Relaxed structures: Pm-3m ErMg(110) on Fm-3m CoSi2(110)

2 cells of ErMg(110) on 2 of CoSi2(110), with [1-1-1] along [1-1-2]; the film is strained by +0.1% and +0.1% in the plane and +0.0% along its normal. The learned potential PET-MAD placed the film on the substrate, for up to three pairs of terminations. DFT then relaxed up to 6 Å on each side of the interface, with the rest of the substrate held and the rest of the film rigid, and the same atoms of each slab alone.

The interface (14 Co, 10 Er, 10 Mg and 28 Si atoms), relaxed in r2SCAN+rVV10:
62
Lattice="3.7533 5.3079 0 -3.7533 5.3079 0 0 0 38.4" pbc="T T F"
Si -1.88 4.032 7.241
Si 1.873 4.032 7.241
Co -0.005 5.311 7.177
Co 3.749 5.311 7.177
Si -1.879 6.587 7.246
Si 1.874 6.587 7.246
Si 0 1.322 9.02
Co -1.877 2.657 9.047
Co 1.876 2.656 9.047
Si 0 3.993 9.02
Si 0 6.63 9.02
Si 0 9.3 9.02
Si -1.877 3.987 10.922
Si 1.876 3.986 10.922
Co -0.002 5.309 10.888
Co 3.751 5.308 10.888
Si -1.877 6.635 10.921
Si 1.876 6.635 10.921
Si 0 1.327 12.771
Co -1.877 2.654 12.771
Co 1.877 2.654 12.771
Si 0 3.981 12.771
Si 0 6.635 12.771
Si 0 9.289 12.771
Si -1.877 3.986 14.646
Si 1.877 3.986 14.646
Si -1.877 6.629 14.645
Si 1.876 6.629 14.645
Co 0 5.307 14.663
Co 3.753 5.307 14.663
Co -1.877 7.961 16.511
Co 1.877 7.96 16.511
Si 0 1.295 16.552
Si 0 4.01 16.551
Si 0 6.603 16.552
Si 0 9.318 16.551
Si -1.877 3.976 18.351
Si 1.876 3.976 18.351
Si -1.877 6.636 18.351
Si 1.876 6.636 18.351
Co 0 5.306 18.521
Co 0 10.614 18.522
Er -0.001 2.651 20.235
Er 0 7.96 20.236
Mg -1.876 5.306 20.654
Mg 1.875 5.306 20.654
Mg -1.879 7.943 23.017
Mg 1.878 7.943 23.017
Er 0 5.29 23.229
Er -0.001 10.595 23.228
Er 0 2.638 25.802
Mg -1.877 5.292 25.802
Mg 1.876 5.292 25.802
Er 0 7.946 25.802
Mg -1.877 7.946 28.45
Mg 1.876 7.946 28.45
Er -0.005 5.29 28.534
Er -0.005 10.598 28.534
Er -0.001 2.627 31.067
Er -0.001 7.935 31.067
Mg -1.879 5.282 31.221
Mg 1.875 5.282 31.221

The strained slab of Pm-3m ErMg(110) alone (10 Er and 10 Mg atoms), relaxed in r2SCAN+rVV10:
20
Lattice="3.7533 5.3079 0 -3.7533 5.3079 0 0 0 24" pbc="T T F"
Mg -1.88 5.288 6.605
Mg 1.873 5.288 6.605
Er -0.003 2.634 6.888
Er -0.003 7.942 6.888
Er -0.004 5.289 9.265
Er -0.004 10.597 9.265
Mg -1.88 7.943 9.432
Mg 1.873 7.943 9.432
Er -0.003 2.636 12.003
Mg -1.88 5.29 12.003
Mg 1.874 5.29 12.003
Er -0.003 7.944 12.003
Er -0.008 5.288 14.735
Mg -1.879 7.944 14.651
Mg 1.874 7.944 14.651
Er -0.008 10.596 14.735
Er -0.004 2.625 17.268
Er -0.004 7.933 17.268
Mg -1.881 5.28 17.423
Mg 1.872 5.28 17.423
